Relaxed structures: I4/mcm CuAl2(101) on Pnma TiB(101)

4 cells of CuAl2(101) on 4 of TiB(101), with [1-1-1] along [1-2-1]; the film is strained by +2.5% and −1.5% in the plane and −0.5% along its normal. The learned potential PET-MAD placed the film on the substrate, for up to three pairs of terminations. DFT then relaxed up to 6 Å on each side of the interface, with the rest of the substrate held and the rest of the film rigid, and the same atoms of each slab alone.

The interface (56 Al, 64 B, 28 Cu and 64 Ti atoms), relaxed in r2SCAN+rVV10:
212
Lattice="6.0944 7.6127 0 -6.0944 7.6127 0 0 0 40.32" pbc="T T F"
Ti -0.766 3.838 6.948
Ti 2.282 3.838 6.948
Ti -0.765 11.451 6.948
Ti 2.282 11.451 6.948
B 0.758 2.252 7.265
B -2.289 9.864 7.265
B 0.758 9.864 7.265
B 3.805 9.864 7.265
B -3.81 6.132 7.503
B -0.763 6.132 7.503
B 2.284 6.132 7.503
B -0.763 13.745 7.503
B -2.287 5.419 7.722
B 0.76 5.419 7.722
B 3.807 5.419 7.722
B 0.76 13.032 7.722
B -0.764 1.847 7.98
B -3.811 9.46 7.98
B -0.764 9.46 7.98
B 2.284 9.46 7.98
Ti -5.334 7.689 8.169
Ti -2.287 7.689 8.169
Ti 0.761 7.689 8.169
Ti 3.808 7.689 8.169
Ti -2.288 3.236 9.274
Ti 0.759 3.236 9.274
Ti -2.288 10.849 9.274
Ti 0.759 10.849 9.274
Ti -3.811 5.583 9.643
Ti -0.763 5.582 9.643
Ti 2.284 5.583 9.643
Ti -0.763 13.195 9.643
Ti -0.763 1.095 10.468
Ti -3.81 8.708 10.468
Ti -0.763 8.708 10.468
Ti 2.284 8.708 10.468
B -5.334 6.953 10.742
B -2.287 6.953 10.742
B 0.76 6.953 10.742
B 3.808 6.953 10.742
B -0.763 3.407 10.995
B 2.284 3.407 10.995
B -0.763 11.019 10.995
B 2.284 11.019 10.995
B 0.761 2.57 11.495
B -2.287 10.183 11.495
B 0.761 10.183 11.495
B 3.808 10.183 11.495
B -3.811 6.703 11.688
B -0.764 6.703 11.688
B 2.283 6.703 11.688
B 5.331 6.703 11.688
Ti -2.285 4.912 11.948
Ti 0.762 4.912 11.948
Ti 3.809 4.912 11.948
Ti 0.762 12.525 11.948
Ti -5.333 8.053 12.841
Ti -2.285 8.053 12.841
Ti 0.762 8.053 12.841
Ti 3.809 8.053 12.841
Ti -0.762 2.842 13.244
Ti -3.809 10.455 13.244
Ti -0.762 10.455 13.244
Ti 2.285 10.455 13.244
Ti -3.809 5.983 14.136
Ti -0.762 5.983 14.136
Ti 2.285 5.982 14.136
Ti -0.762 13.595 14.136
B -2.285 4.211 14.392
B 0.762 4.211 14.392
B -2.285 11.823 14.392
B 0.762 11.823 14.392
B -3.809 8.312 14.612
B -0.762 8.312 14.612
B 2.285 8.312 14.612
B 5.333 8.312 14.612
B -5.338 7.472 15.121
B -2.289 7.469 15.11
B 0.767 7.468 15.111
B 3.811 7.473 15.122
B -0.763 3.96 15.338
B 2.285 3.96 15.337
B -0.761 11.572 15.337
B 2.281 11.575 15.339
Ti 0.757 2.193 15.603
Ti -2.293 9.802 15.58
Ti 0.768 9.803 15.584
Ti 3.81 9.806 15.604
Ti -2.292 5.32 16.485
Ti 0.761 5.32 16.48
Ti 3.81 5.329 16.485
Ti 0.754 12.941 16.496
Ti -3.825 7.716 16.877
Ti -0.758 7.699 16.853
Ti 2.293 7.716 16.881
Ti 5.324 7.721 16.905
Ti -0.769 3.261 17.818
Ti 2.28 3.256 17.797
Ti -0.762 10.879 17.765
Ti 2.276 10.89 17.798
B -2.291 9.101 17.952
B 0.769 9.098 17.973
B 3.802 9.118 18.047
B 0.75 1.492 18.056
B -0.759 5.565 18.239
B -3.831 5.578 18.282
B 2.282 5.572 18.251
B -0.768 13.197 18.294
B -2.305 4.765 18.8
B 0.76 4.752 18.781
B -0.751 8.845 18.844
B -2.284 12.362 18.771
B 0.749 12.377 18.819
B -3.81 8.851 18.92
B 2.276 8.881 18.931
B -0.784 1.271 18.972
Ti -2.271 7.063 19.099
Ti -5.351 7.082 19.248
Ti 0.757 7.06 19.192
Ti 3.796 7.059 19.228
Ti -2.202 10.136 20.015
Ti 0.688 10.218 20.013
Ti 3.789 10.281 20.135
Ti 0.779 2.524 20.168
Ti 2.314 4.937 20.486
Ti -0.787 5.097 20.508
Ti -3.816 5.055 20.618
Ti -0.844 12.547 20.606
Cu 5.08 8.268 21.097
Al -3.525 8.033 21.188
Al -0.831 7.956 21.225
Al 2.191 8.35 21.154
Al 0.543 14.347 22.032
Cu 0.949 6.475 22.093
Cu -3.311 10.319 22.128
Al 3.641 6.649 22.269
Cu 1.892 10.546 22.279
Al 0.697 4.073 22.431
Al -0.612 10.423 22.389
Al -1.96 3.903 22.725
Al -0.002 1.692 23.146
Al -3.433 6.126 23.496
Cu 3.58 8.912 23.515
Cu -1 6.62 23.624
Al 0.899 8.418 23.599
Al -2.297 12.08 23.601
Cu 0.421 12.396 23.595
Al -2.252 8.915 23.974
Cu 1.901 2.976 24.207
Al 5.485 7.101 24.406
Al 1.063 5.469 24.556
Al 2.355 11.047 24.599
Al -0.288 10.413 25.327
Al -1.603 4.871 25.428
Al 3.06 6.813 25.419
Al -4.695 8.587 25.471
Cu -2.624 7.125 25.654
Cu -1.077 12.745 25.731
Cu 0.346 3.323 25.82
Cu 1.925 8.978 25.761
Al 4.471 9.359 25.938
Al 1.42 13.187 26.01
Al -0.143 7.457 26.063
Al -3.108 11.271 26.214
Al 0.934 5.254 27.278
Al 5.505 7.157 27.278
Al -2.113 9.06 27.278
Al 2.458 10.963 27.278
Cu -1.093 3.69 27.611
Cu 3.478 5.593 27.611
Cu -4.14 7.497 27.611
Cu 0.43 9.4 27.611
Al 0.967 2.21 27.97
Al -2.08 6.017 27.97
Al 2.491 7.92 27.97
Al -0.556 11.726 27.97
Al -0.08 7.434 29.111
Al 4.491 9.337 29.111
Al -3.127 11.24 29.111
Al 1.444 13.143 29.111
Cu -2.603 4.038 29.455
Cu 1.967 5.941 29.455
Cu -5.651 7.844 29.455
Cu -1.08 9.747 29.455
Al -0.047 4.377 29.807
Al 4.524 6.28 29.807
Al -3.094 8.183 29.807
Al 1.476 10.087 29.807
Al 0.986 2.148 30.975
Al -2.061 5.954 30.975
Al 2.51 7.857 30.975
Al -0.537 11.664 30.975
Cu 0.442 6.347 31.307
Cu 5.012 8.25 31.307
Cu -2.606 10.153 31.307
Cu 1.965 12.056 31.307
Al -2.13 2.937 31.686
Al 2.441 4.84 31.686
Al -5.177 6.744 31.686
Al -0.606 8.647 31.686
Al -0.104 4.441 32.826
Al 4.467 6.344 32.826
Al -3.151 8.248 32.826
Al 1.42 10.151 32.826
Cu 1.882 2.885 33.232
Cu -1.165 6.691 33.232
Cu 3.406 8.594 33.232
Cu 0.358 12.401 33.232
Al -0.306 1.77 33.422
Al -3.353 5.576 33.422
Al 1.217 7.479 33.422
Al -1.83 11.286 33.422

The strained slab of I4/mcm CuAl2(101) alone (56 Al and 28 Cu atoms), relaxed in r2SCAN+rVV10:
84
Lattice="6.0944 7.6127 0 -6.0944 7.6127 0 0 0 25.6" pbc="T T F"
Al 1.744 4.338 7.003
Al -1.303 8.145 7.003
Al 3.268 10.048 7.003
Al 0.22 13.854 7.003
Cu 0.378 6.345 7.248
Cu 4.949 8.248 7.248
Cu -2.669 10.151 7.248
Cu 1.901 12.054 7.248
Al -1.684 4.89 7.607
Al 2.887 6.794 7.606
Al -4.732 8.697 7.607
Al -0.16 10.6 7.607
Al -0.677 2.611 8.759
Al -3.724 6.417 8.759
Al 0.847 8.32 8.759
Al -2.2 12.127 8.759
Cu 1.842 2.984 9.129
Cu -1.205 6.791 9.129
Cu 3.366 8.694 9.13
Cu 0.318 12.5 9.13
Al 0.802 5.271 9.463
Al 5.373 7.175 9.463
Al -2.245 9.078 9.463
Al 2.326 10.981 9.463
Al -1.753 4.8 10.588
Al 2.818 6.703 10.588
Al -4.8 8.606 10.588
Al -0.229 10.509 10.588
Cu 0.299 3.297 10.969
Cu -2.748 7.103 10.969
Cu 1.823 9.006 10.97
Cu -1.224 12.812 10.969
Al 2.848 3.643 11.301
Al -0.199 7.449 11.301
Al 4.372 9.352 11.301
Al 1.325 13.158 11.301
Al 0.822 5.257 12.46
Al 5.393 7.16 12.46
Al -2.225 9.063 12.46
Al 2.346 10.966 12.46
Cu -1.205 3.693 12.793
Cu 3.366 5.596 12.793
Cu -4.252 7.499 12.793
Cu 0.319 9.402 12.793
Al 0.856 2.213 13.152
Al -2.191 6.019 13.152
Al 2.379 7.923 13.152
Al -0.668 11.729 13.152
Al 2.856 3.63 14.293
Al -0.192 7.437 14.293
Al 4.379 9.34 14.293
Al 1.332 13.146 14.293
Cu -2.715 4.04 14.637
Cu 1.856 5.943 14.637
Cu -5.762 7.847 14.637
Cu -1.191 9.75 14.637
Al -0.159 4.38 14.989
Al 4.412 6.283 14.989
Al -3.206 8.186 14.989
Al 1.365 10.089 14.989
Al 0.875 2.15 16.158
Al -2.172 5.957 16.158
Al 2.398 7.86 16.158
Al -0.649 11.666 16.158
Cu 0.33 6.349 16.489
Cu 4.901 8.252 16.489
Cu -2.717 10.156 16.489
Cu 1.853 12.059 16.489
Al -2.241 2.94 16.868
Al 2.33 4.843 16.868
Al -5.288 6.746 16.868
Al -0.718 8.65 16.868
Al -0.216 4.444 18.008
Al 4.355 6.347 18.008
Al -3.263 8.25 18.008
Al 1.308 10.153 18.008
Cu 1.77 2.888 18.414
Cu -1.277 6.694 18.414
Cu 3.294 8.597 18.414
Cu 0.247 12.403 18.414
Al -0.418 1.773 18.604
Al -3.465 5.579 18.604
Al 1.106 7.482 18.604
Al -1.942 11.288 18.604

The interface (56 Al, 64 B, 28 Cu and 64 Ti atoms), relaxed in r2SCAN+rVV10:
212
Lattice="6.0944 7.6127 0 -6.0944 7.6127 0 0 0 40.32" pbc="T T F"
Ti -3.817 8.319 6.895
Ti -0.769 8.319 6.895
Ti 2.278 8.319 6.895
Ti 5.325 8.319 6.895
Ti -0.765 3.841 7.717
Ti 2.282 3.841 7.717
Ti -0.765 11.454 7.717
Ti 2.282 11.454 7.717
B 0.758 2.072 7.923
B -2.289 9.685 7.923
B 0.758 9.685 7.923
B 3.805 9.685 7.923
B -3.81 6.204 8.155
B -0.763 6.204 8.155
B 2.284 6.204 8.155
B -0.763 13.817 8.155
B -2.288 5.421 8.448
B 0.759 5.421 8.448
B 3.807 5.421 8.448
B 0.759 13.034 8.448
B -0.764 1.827 8.863
B -3.811 9.44 8.863
B -0.764 9.44 8.863
B 2.283 9.44 8.863
Ti -5.335 7.663 9.119
Ti -2.287 7.663 9.119
Ti 0.76 7.663 9.119
Ti 3.807 7.663 9.119
Ti -2.287 3.2 9.995
Ti 0.761 3.2 9.995
Ti -2.287 10.812 9.995
Ti 0.761 10.812 9.995
Ti -3.81 5.578 10.384
Ti -0.762 5.577 10.384
Ti 2.285 5.577 10.384
Ti -0.762 13.19 10.384
Ti -0.762 1.101 11.295
Ti -3.809 8.714 11.295
Ti -0.762 8.713 11.295
Ti 2.285 8.713 11.295
B -5.333 6.934 11.525
B -2.285 6.934 11.525
B 0.762 6.934 11.525
B 3.809 6.934 11.525
B -0.762 3.422 11.761
B 2.285 3.422 11.761
B -0.762 11.034 11.761
B 2.285 11.034 11.761
B 0.762 2.583 12.253
B -2.285 10.196 12.253
B 0.762 10.196 12.253
B 3.809 10.196 12.253
B -3.809 6.684 12.473
B -0.762 6.684 12.473
B 2.285 6.684 12.473
B 5.333 6.684 12.473
Ti -2.285 4.912 12.729
Ti 0.762 4.912 12.729
Ti 3.809 4.912 12.729
Ti 0.762 12.525 12.729
Ti -5.333 8.053 13.621
Ti -2.285 8.053 13.621
Ti 0.762 8.053 13.621
Ti 3.809 8.053 13.621
Ti -0.762 2.842 14.024
Ti -3.809 10.455 14.024
Ti -0.762 10.455 14.024
Ti 2.285 10.455 14.024
Ti -3.809 5.983 14.916
Ti -0.762 5.983 14.916
Ti 2.285 5.982 14.916
Ti -0.762 13.595 14.916
B -2.285 4.211 15.172
B 0.762 4.211 15.172
B -2.285 11.823 15.172
B 0.762 11.823 15.172
B -3.809 8.312 15.392
B -0.762 8.312 15.392
B 2.285 8.312 15.392
B 5.333 8.312 15.392
B -5.334 7.47 15.893
B -2.286 7.47 15.896
B 0.764 7.473 15.902
B 3.808 7.474 15.902
B -0.76 3.953 16.118
B 2.285 3.952 16.118
B -0.762 11.566 16.118
B 2.284 11.568 16.119
Ti 0.763 2.187 16.369
Ti -2.285 9.799 16.376
Ti 0.759 9.805 16.373
Ti 3.81 9.805 16.376
Ti 0.763 5.331 17.239
Ti -2.277 5.323 17.257
Ti 3.81 5.326 17.254
Ti 0.752 12.939 17.264
Ti -3.808 7.702 17.672
Ti -0.76 7.723 17.671
Ti 2.289 7.736 17.684
Ti 5.324 7.718 17.676
Ti -0.752 3.25 18.565
Ti 2.304 3.243 18.589
Ti -0.796 10.861 18.564
Ti 2.29 10.883 18.579
B 0.767 1.461 18.79
B -2.287 9.079 18.837
B 0.758 9.128 18.817
B 3.808 9.119 18.841
B -3.801 5.611 18.962
B -0.75 5.6 18.997
B 2.285 5.604 18.984
B -0.783 13.211 19.018
B -2.26 4.767 19.52
B 0.768 4.75 19.456
B 3.807 4.776 19.489
B 0.73 12.38 19.509
B -0.761 1.236 19.731
B -3.805 8.813 19.725
B -0.77 8.848 19.732
B 2.287 8.914 19.738
Ti -5.338 7.033 19.921
Ti 0.779 7.074 19.928
Ti -2.284 7.056 19.99
Ti 3.774 7.079 20.023
Ti 0.789 2.577 20.813
Ti 0.663 10.34 20.826
Ti 3.887 10.276 20.925
Ti -2.281 10.143 20.969
Al 2.306 4.811 21.128
Al -3.831 4.889 21.078
Al -0.654 4.957 21.226
Cu -0.965 12.555 21.195
Cu -3.961 8.071 21.82
Al 5.492 8.121 21.92
Al 2.16 8.602 21.948
Al -0.674 8.213 21.977
Cu 1.048 6.575 22.344
Al 3.516 6.54 22.825
Cu -0.345 2.997 23.01
Al -3.92 10.319 23.22
Cu 2.148 10.908 23.165
Al -3.961 6.011 23.417
Al -0.384 10.62 23.365
Al -2.636 8.216 23.81
Al 3.982 9.143 23.828
Cu -2.276 12.045 23.833
Al 1.092 4.888 23.903
Cu -0.794 6.495 23.919
Cu -5.261 8.288 23.917
Al -1.896 4.206 24.409
Al -0.359 13.608 24.408
Al 1.403 7.821 24.483
Al 0.247 2.668 25.47
Al 3.319 6.388 25.58
Cu 0.827 9.931 25.617
Al 1.659 12.174 25.551
Cu -2.413 6.224 25.708
Al -0.987 8.336 25.65
Cu 2.327 4.129 25.819
Cu 5.278 8.058 25.762
Al -1.238 11.422 26.057
Al -4.396 7.726 26.211
Al 0.174 5.793 26.252
Al 3.224 9.604 26.282
Al -1.775 4.165 27.338
Al 1.272 7.971 27.338
Al -3.299 9.874 27.338
Al -0.252 13.681 27.338
Cu 0.769 3.825 27.671
Cu -3.802 5.728 27.671
Cu 3.816 7.632 27.671
Cu -0.755 9.535 27.671
Al -0.218 1.499 28.03
Al 2.829 5.305 28.03
Al -1.742 7.208 28.03
Al 1.305 11.014 28.03
Al 0.258 5.791 29.171
Al -4.313 7.694 29.171
Al 3.305 9.597 29.171
Al -1.266 11.501 29.171
Cu -0.742 3.478 29.515
Cu 2.305 7.284 29.515
Cu -2.265 9.187 29.515
Cu 0.782 12.994 29.515
Al 1.814 3.139 29.867
Al -2.756 5.042 29.867
Al 4.862 6.945 29.867
Al 0.291 8.848 29.867
Al -0.199 1.561 31.036
Al 2.848 5.368 31.036
Al -1.723 7.271 31.036
Al 1.324 11.077 31.036
Cu -2.268 3.072 31.367
Cu 0.779 6.878 31.367
Cu -3.791 8.782 31.367
Cu -0.744 12.588 31.367
Al -0.268 4.578 31.746
Al -4.839 6.481 31.746
Al 2.779 8.384 31.746
Al -1.792 10.288 31.746
Al 1.757 3.074 32.886
Al -2.813 4.977 32.886
Al 4.805 6.88 32.886
Al 0.234 8.784 32.886
Cu -0.827 6.534 33.292
Cu -5.398 8.437 33.292
Cu 2.22 10.34 33.292
Cu -2.351 12.243 33.292
Al -1.492 1.939 33.482
Al 1.555 5.746 33.482
Al -3.015 7.649 33.482
Al 0.032 11.455 33.482

The interface (56 Al, 64 B, 28 Cu and 64 Ti atoms), relaxed in r2SCAN+rVV10:
212
Lattice="6.0944 7.6127 0 -6.0944 7.6127 0 0 0 40.32" pbc="T T F"
Ti -2.292 5.96 6.941
Ti 0.755 5.96 6.941
Ti 3.802 5.96 6.941
Ti 0.755 13.573 6.941
Ti -3.814 8.271 7.406
Ti -0.767 8.271 7.406
Ti 2.28 8.271 7.406
Ti 5.328 8.271 7.406
Ti -0.765 3.809 8.213
Ti 2.282 3.808 8.213
Ti -0.765 11.421 8.213
Ti 2.283 11.421 8.213
B 0.758 2.036 8.512
B -2.289 9.649 8.512
B 0.758 9.649 8.512
B 3.805 9.649 8.512
B -3.813 6.154 8.68
B -0.765 6.154 8.68
B 2.282 6.154 8.68
B -0.765 13.766 8.68
B -2.289 5.308 9.189
B 0.759 5.308 9.189
B 3.806 5.308 9.189
B 0.759 12.92 9.189
B -0.765 1.798 9.432
B -3.812 9.41 9.432
B -0.765 9.41 9.432
B 2.283 9.41 9.432
Ti -5.336 7.635 9.678
Ti -2.289 7.635 9.678
Ti 0.759 7.635 9.678
Ti 3.806 7.635 9.678
Ti -2.286 3.185 10.551
Ti 0.761 3.185 10.551
Ti -2.286 10.798 10.551
Ti 0.761 10.798 10.551
Ti -3.809 5.576 10.958
Ti -0.762 5.576 10.958
Ti 2.285 5.576 10.958
Ti -0.762 13.189 10.958
Ti -0.761 1.094 11.856
Ti -3.808 8.706 11.856
Ti -0.761 8.706 11.856
Ti 2.286 8.706 11.856
B -5.333 6.936 12.101
B -2.286 6.936 12.101
B 0.761 6.936 12.101
B 3.809 6.936 12.101
B -0.762 3.423 12.315
B 2.285 3.423 12.315
B -0.762 11.035 12.315
B 2.285 11.035 12.315
B 0.762 2.583 12.824
B -2.285 10.196 12.824
B 0.762 10.196 12.824
B 3.809 10.196 12.824
B -3.809 6.684 13.044
B -0.762 6.684 13.044
B 2.285 6.684 13.044
B 5.333 6.684 13.044
Ti -2.285 4.912 13.3
Ti 0.762 4.912 13.3
Ti 3.809 4.912 13.3
Ti 0.762 12.525 13.3
Ti -5.333 8.053 14.192
Ti -2.285 8.053 14.192
Ti 0.762 8.053 14.192
Ti 3.809 8.053 14.192
Ti -0.762 2.842 14.596
Ti -3.809 10.455 14.596
Ti -0.762 10.455 14.596
Ti 2.285 10.455 14.596
Ti -3.809 5.983 15.488
Ti -0.762 5.983 15.488
Ti 2.285 5.982 15.488
Ti -0.762 13.595 15.488
B -2.284 4.205 15.738
B 0.764 4.209 15.747
B -2.286 11.82 15.748
B 0.759 11.818 15.739
B -3.807 8.307 15.962
B -0.763 8.309 15.964
B 2.284 8.309 15.964
B 5.334 8.31 15.958
B -5.332 7.471 16.459
B -2.284 7.473 16.459
B 0.761 7.472 16.462
B 3.807 7.473 16.462
B -0.754 3.951 16.687
B 2.286 3.961 16.697
B -0.77 11.57 16.693
B 2.285 11.569 16.686
Ti 3.806 9.801 16.946
Ti 0.775 2.186 16.953
Ti -2.295 9.802 16.959
Ti 0.758 9.804 16.96
Ti -2.268 5.322 17.81
Ti 0.768 5.324 17.845
Ti 3.795 5.336 17.838
Ti 0.751 12.932 17.808
Ti -3.804 7.692 18.238
Ti -0.763 7.697 18.228
Ti 2.283 7.707 18.237
Ti 5.333 7.699 18.219
Ti -0.722 3.235 19.094
Ti -0.821 10.865 19.135
Ti 2.29 10.864 19.101
Ti 2.312 3.247 19.18
B 0.768 1.452 19.34
B 3.82 9.072 19.331
B -2.29 9.075 19.392
B 0.752 9.085 19.352
B -3.804 5.615 19.528
B -0.745 5.575 19.613
B 2.279 5.621 19.644
B -0.772 13.243 19.577
B -2.254 4.745 19.998
B 0.729 12.388 20.008
B 0.778 4.77 20.077
B 3.803 4.838 20.07
B -0.749 1.217 20.196
B -3.813 8.82 20.233
B -0.767 8.845 20.199
B 2.288 8.852 20.193
Ti -2.259 7.037 20.637
Ti -5.359 7.067 20.664
Ti 0.723 7.075 20.706
Ti 3.821 7.109 20.712
Cu 0.641 10.425 21.248
Al 3.982 10.195 21.302
Al 0.741 2.481 21.41
Al -3.75 4.801 21.508
Cu -0.719 4.777 21.67
Al -0.827 12.382 21.721
Al 2.264 4.937 21.828
Cu -3.609 8.464 22.269
Al 2.018 8.772 22.301
Al -1.133 8.875 22.383
Cu 5.265 6.882 22.971
Al -4.639 6.392 23.244
Al -0.114 6.521 23.431
Al -3.3 10.517 23.532
Cu 2.476 6.835 23.633
Cu -2.271 5.134 23.662
Al 4.208 8.907 23.651
Al 1.685 11.339 23.675
Cu 0.709 1.211 23.806
Cu -0.668 10.782 23.774
Al -0.202 3.585 23.927
Al -1.852 12.885 24.341
Al -2.885 7.645 24.493
Al 1.566 9.093 24.75
Al 1.717 4.849 25.342
Al -2.523 3.28 25.541
Al -0.958 8.895 25.482
Al 0.084 14.497 25.482
Cu -3.821 5.473 25.606
Cu 0.846 7.093 25.744
Cu -0.691 1.607 25.758
Cu -2.254 11.009 25.783
Al -1.23 5.733 26.006
Al 3.38 7.545 26.119
Al -4.313 9.522 26.087
Al 0.297 11.43 26.073
Al -0.19 3.508 27.302
Al -3.237 7.314 27.302
Al 1.334 9.217 27.302
Al -1.714 13.024 27.302
Cu 2.354 3.847 27.635
Cu -0.693 7.654 27.635
Cu 3.877 9.557 27.635
Cu 0.83 13.363 27.635
Al -0.156 0.465 27.994
Al -3.204 4.271 27.994
Al 1.367 6.174 27.994
Al -1.68 9.98 27.994
Al -1.204 5.688 29.135
Al 3.367 7.591 29.135
Al -4.251 9.494 29.135
Al 0.32 11.398 29.135
Cu 0.844 4.195 29.479
Cu -2.204 8.001 29.479
Cu 2.367 9.904 29.479
Cu -0.68 13.711 29.479
Al -1.171 2.631 29.831
Al 3.4 4.534 29.831
Al -4.218 6.437 29.831
Al 0.353 8.341 29.831
Al -0.138 0.402 31
Al -3.185 4.208 31
Al 1.386 6.111 31
Al -1.661 9.918 31
Cu -0.683 4.601 31.331
Cu 3.888 6.504 31.331
Cu -3.73 8.407 31.331
Cu 0.841 10.31 31.331
Al 1.317 3.095 31.71
Al -1.73 6.901 31.71
Al 2.841 8.804 31.71
Al -0.206 12.611 31.71
Al -1.228 2.695 32.85
Al 3.343 4.598 32.85
Al -4.275 6.502 32.85
Al 0.295 8.405 32.85
Cu 0.758 1.139 33.256
Cu -2.289 4.945 33.256
Cu 2.282 6.848 33.256
Cu -0.766 10.655 33.256
Al 0.093 5.733 33.446
Al 4.664 7.637 33.446
Al -2.954 9.54 33.446
Al 1.617 11.443 33.446
